Relaxed structures: Pm-3m ErMg(111) on P42/mnm TiO2(101)

2 cells of ErMg(111) on 2 of TiO2(101), with [10-1] along [10-1]; the film is strained by +3.0% and −0.1% in the plane and −0.2% along its normal. The learned potential PET-MAD placed the film on the substrate, for up to three pairs of terminations. DFT then relaxed up to 6 Å on each side of the interface, with the rest of the substrate held and the rest of the film rigid, and the same atoms of each slab alone.

The interface (12 Er, 12 Mg, 64 O and 32 Ti atoms), relaxed in r2SCAN+rVV10:
120
Lattice="0 5.4581 0 -9.175 0 0 0 0 46.08" pbc="T T F"
O -8.214 1.795 7.078
O -3.626 1.795 7.078
O -7.845 4.523 7.079
O -3.257 4.523 7.079
Ti -8.947 0.342 7.883
Ti -4.359 0.342 7.883
Ti -7.109 3.07 7.883
Ti -2.522 3.07 7.883
O -5.978 1.435 8.523
O -1.391 1.435 8.523
O -5.492 4.165 8.524
O -0.904 4.165 8.524
O -8.252 0.213 9.556
O -3.664 0.213 9.556
O -7.805 2.943 9.556
O -3.218 2.943 9.556
Ti -6.774 1.361 10.236
Ti -2.187 1.361 10.236
Ti -4.694 4.089 10.234
Ti -0.107 4.089 10.234
O -5.501 2.569 11.025
O -0.913 2.569 11.025
O -5.969 5.298 11.025
O -1.381 5.298 11.025
O -7.771 1.347 11.993
O -3.183 1.347 11.993
O -8.284 4.076 11.995
O -3.697 4.076 11.995
Ti -4.588 2.554 12.762
Ti 0 2.554 12.762
Ti -6.881 5.283 12.762
Ti -2.294 5.283 12.762
O -5.485 0.998 13.518
O -0.898 0.998 13.518
O -5.983 3.727 13.518
O -1.396 3.727 13.518
O -8.277 2.507 14.491
O -3.689 2.507 14.491
O -7.779 5.237 14.491
O -3.192 5.237 14.491
Ti -4.588 0.952 15.247
Ti 0 0.952 15.247
Ti -6.881 3.681 15.247
Ti -2.294 3.681 15.247
O -5.983 2.125 16.004
O -1.396 2.125 16.004
O -5.485 4.854 16.004
O -0.898 4.854 16.004
O -8.277 0.905 16.977
O -3.689 0.905 16.977
O -7.779 3.634 16.977
O -3.192 3.634 16.977
Ti -6.881 2.078 17.733
Ti -2.294 2.078 17.733
Ti -4.588 4.807 17.733
Ti 0 4.807 17.733
O -5.983 0.522 18.489
O -1.396 0.522 18.489
O -5.485 3.251 18.489
O -0.898 3.251 18.489
O -7.779 2.032 19.462
O -3.192 2.032 19.462
O -8.277 4.761 19.462
O -3.689 4.761 19.462
Ti -6.881 0.476 20.219
Ti -2.294 0.476 20.219
Ti -4.588 3.205 20.219
Ti 0 3.205 20.219
O -0.918 1.642 21.035
O -5.959 4.371 20.975
O -1.383 4.375 21.009
O -5.535 1.652 21.072
O -7.825 0.362 21.985
O -3.243 0.426 22.041
O -3.694 3.139 21.984
O -8.271 3.125 22.081
Ti -6.833 4.292 22.549
Ti -2.341 4.326 22.637
Ti -9.166 1.545 22.681
Ti -4.61 1.602 22.742
O -5.671 0.078 23.547
O -1.389 2.729 23.559
O -6.022 2.867 23.631
O -0.922 5.419 23.575
O -3.343 4.234 24.403
O -8.216 1.385 24.577
O -3.744 1.475 24.694
Ti -2.409 2.704 25.047
Ti -4.75 5.209 25.133
Ti -6.871 2.478 25.24
Ti -0.214 5.455 25.256
O -8.091 4.016 25.688
O -1.228 1.522 26.11
O -6.008 0.97 26.196
O -5.429 3.713 26.223
O -1.508 4.291 26.224
Mg -6.84 4.865 27.188
Mg -2.217 0.318 27.408
Er -0.266 3.043 27.41
Er -5.162 2.159 27.789
Mg -8.452 0.876 29.363
Mg -3.993 4.59 29.433
Er -2.398 1.66 30.368
Er -7.037 3.823 30.397
Mg -5.51 1.213 31.318
Mg -0.929 4.278 31.261
Er -8.573 1.365 32.497
Er -3.986 4.094 32.497
Mg -2.456 1.365 33.577
Mg -7.044 4.094 33.577
Er -5.54 1.362 34.674
Er -0.952 4.091 34.674
Mg -8.612 1.363 35.763
Mg -4.024 4.092 35.763
Er -2.508 1.36 36.914
Er -7.096 4.089 36.914
Mg -5.585 1.361 37.945
Mg -0.997 4.09 37.945
Er -8.663 1.358 38.916
Er -4.076 4.087 38.916

The strained slab of Pm-3m ErMg(111) alone (12 Er and 12 Mg atoms), relaxed in r2SCAN+rVV10:
24
Lattice="0 5.4581 0 -9.175 0 0 0 0 25.6" pbc="T T F"
Mg -2.354 1.387 7.006
Mg -6.941 4.117 7.006
Er -5.459 1.387 8.143
Er -0.872 4.116 8.143
Mg -8.533 1.387 8.791
Mg -3.946 4.116 8.791
Er -2.43 1.388 10.042
Er -7.017 4.117 10.042
Mg -5.51 1.387 11.24
Mg -0.923 4.116 11.24
Er -8.593 1.387 12.209
Er -4.006 4.117 12.209
Mg -2.477 1.387 13.289
Mg -7.064 4.117 13.289
Er -5.56 1.385 14.386
Er -0.972 4.114 14.386
Mg -8.632 1.385 15.475
Mg -4.044 4.114 15.475
Er -2.528 1.383 16.626
Er -7.116 4.112 16.626
Mg -5.605 1.384 17.657
Mg -1.017 4.113 17.657
Er -8.683 1.381 18.628
Er -4.096 4.11 18.628

The interface (12 Er, 12 Mg, 64 O and 32 Ti atoms), relaxed in r2SCAN+rVV10:
120
Lattice="0 5.4581 0 -9.175 0 0 0 0 46.08" pbc="T T F"
O -8.214 1.795 6.743
O -3.626 1.795 6.743
O -7.845 4.523 6.744
O -3.257 4.523 6.744
Ti -8.947 0.342 7.548
Ti -4.359 0.342 7.548
Ti -7.109 3.07 7.548
Ti -2.522 3.07 7.548
O -5.978 1.435 8.187
O -1.391 1.435 8.187
O -5.492 4.165 8.189
O -0.904 4.165 8.189
O -8.252 0.213 9.22
O -3.664 0.213 9.22
O -7.805 2.943 9.221
O -3.218 2.943 9.221
Ti -6.774 1.361 9.9
Ti -2.187 1.361 9.9
Ti -4.694 4.089 9.898
Ti -0.107 4.089 9.898
O -5.501 2.569 10.689
O -0.913 2.569 10.689
O -5.969 5.298 10.689
O -1.381 5.298 10.689
O -7.771 1.347 11.658
O -3.183 1.347 11.658
O -8.284 4.076 11.659
O -3.697 4.076 11.659
Ti -4.588 2.554 12.426
Ti 0 2.554 12.426
Ti -6.881 5.283 12.426
Ti -2.294 5.283 12.426
O -5.485 0.998 13.182
O -0.898 0.998 13.182
O -5.983 3.727 13.182
O -1.396 3.727 13.182
O -8.277 2.507 14.155
O -3.689 2.507 14.155
O -7.779 5.237 14.155
O -3.192 5.237 14.155
Ti -4.588 0.952 14.912
Ti 0 0.952 14.912
Ti -6.881 3.681 14.912
Ti -2.294 3.681 14.912
O -5.983 2.125 15.668
O -1.396 2.125 15.668
O -5.485 4.854 15.668
O -0.898 4.854 15.668
O -8.277 0.905 16.641
O -3.689 0.905 16.641
O -7.779 3.634 16.641
O -3.192 3.634 16.641
Ti -6.881 2.078 17.397
Ti -2.294 2.078 17.397
Ti -4.588 4.807 17.397
Ti 0 4.807 17.397
O -5.983 0.522 18.154
O -1.396 0.522 18.154
O -5.485 3.251 18.154
O -0.898 3.251 18.154
O -7.779 2.032 19.127
O -3.192 2.032 19.127
O -8.277 4.761 19.127
O -3.689 4.761 19.127
Ti -6.881 0.476 19.883
Ti -2.294 0.476 19.883
Ti -4.588 3.205 19.883
Ti 0 3.205 19.883
O -0.884 1.64 20.674
O -5.507 1.653 20.682
O -5.994 4.369 20.677
O -1.377 4.381 20.68
O -3.208 0.445 21.635
O -3.673 3.173 21.634
O -7.799 0.401 21.66
O -8.252 3.132 21.659
Ti -4.577 1.661 22.329
Ti -2.311 4.389 22.323
Ti -9.109 1.561 22.368
Ti -6.936 4.284 22.37
O -5.526 0.054 23.096
O -1.359 2.781 23.084
O -0.939 0.066 23.207
O -5.932 2.8 23.218
O -3.664 1.479 24.146
O -3.224 4.21 24.145
O -8.236 1.584 24.223
O -7.811 4.309 24.224
Ti -2.236 2.583 24.63
Ti -4.649 5.313 24.642
Ti -6.781 2.592 24.886
Ti -0.086 5.322 24.858
O -5.813 1.199 25.705
O -1.357 1.29 25.711
O -1.056 3.926 25.677
O -5.524 4.022 25.743
Er -0.631 2.563 27.207
Er -6.243 5.302 27.261
Mg -4.19 2.567 28.395
Mg -8.914 5.292 28.781
Er -7.309 2.559 29.642
Er -2.913 5.289 29.61
Mg -1.286 2.564 30.544
Mg -5.933 5.285 30.636
Er -4.373 2.559 31.686
Er -8.99 5.29 31.786
Mg -7.467 2.559 32.789
Mg -2.879 5.289 32.789
Er -1.35 2.559 33.868
Er -5.938 5.289 33.868
Mg -4.43 2.558 34.903
Mg -9.017 5.287 34.903
Er -7.51 2.554 36.07
Er -2.922 5.283 36.07
Mg -1.4 2.551 37.31
Mg -5.988 5.28 37.31
Er -4.486 2.55 38.077
Er -9.073 5.279 38.077
Mg -7.585 2.551 39.114
Mg -2.997 5.28 39.114

The strained slab of Pm-3m ErMg(111) alone (12 Er and 12 Mg atoms), relaxed in r2SCAN+rVV10:
24
Lattice="0 5.4581 0 -9.175 0 0 0 0 25.6" pbc="T T F"
Er -1.238 2.548 7.085
Er -5.825 5.277 7.085
Mg -4.299 2.548 8.005
Mg -8.887 5.277 8.005
Er -7.39 2.548 9.041
Er -2.803 5.277 9.041
Mg -1.295 2.547 10.204
Mg -5.882 5.277 10.204
Er -4.372 2.547 11.226
Er -8.959 5.276 11.226
Mg -7.455 2.546 12.313
Mg -2.867 5.276 12.313
Er -1.338 2.546 13.393
Er -5.926 5.276 13.393
Mg -4.418 2.545 14.427
Mg -9.005 5.274 14.427
Er -7.498 2.54 15.594
Er -2.91 5.269 15.594
Mg -1.388 2.538 16.834
Mg -5.976 5.267 16.834
Er -4.474 2.537 17.602
Er -9.061 5.266 17.602
Mg -7.572 2.538 18.638
Mg -2.985 5.267 18.638
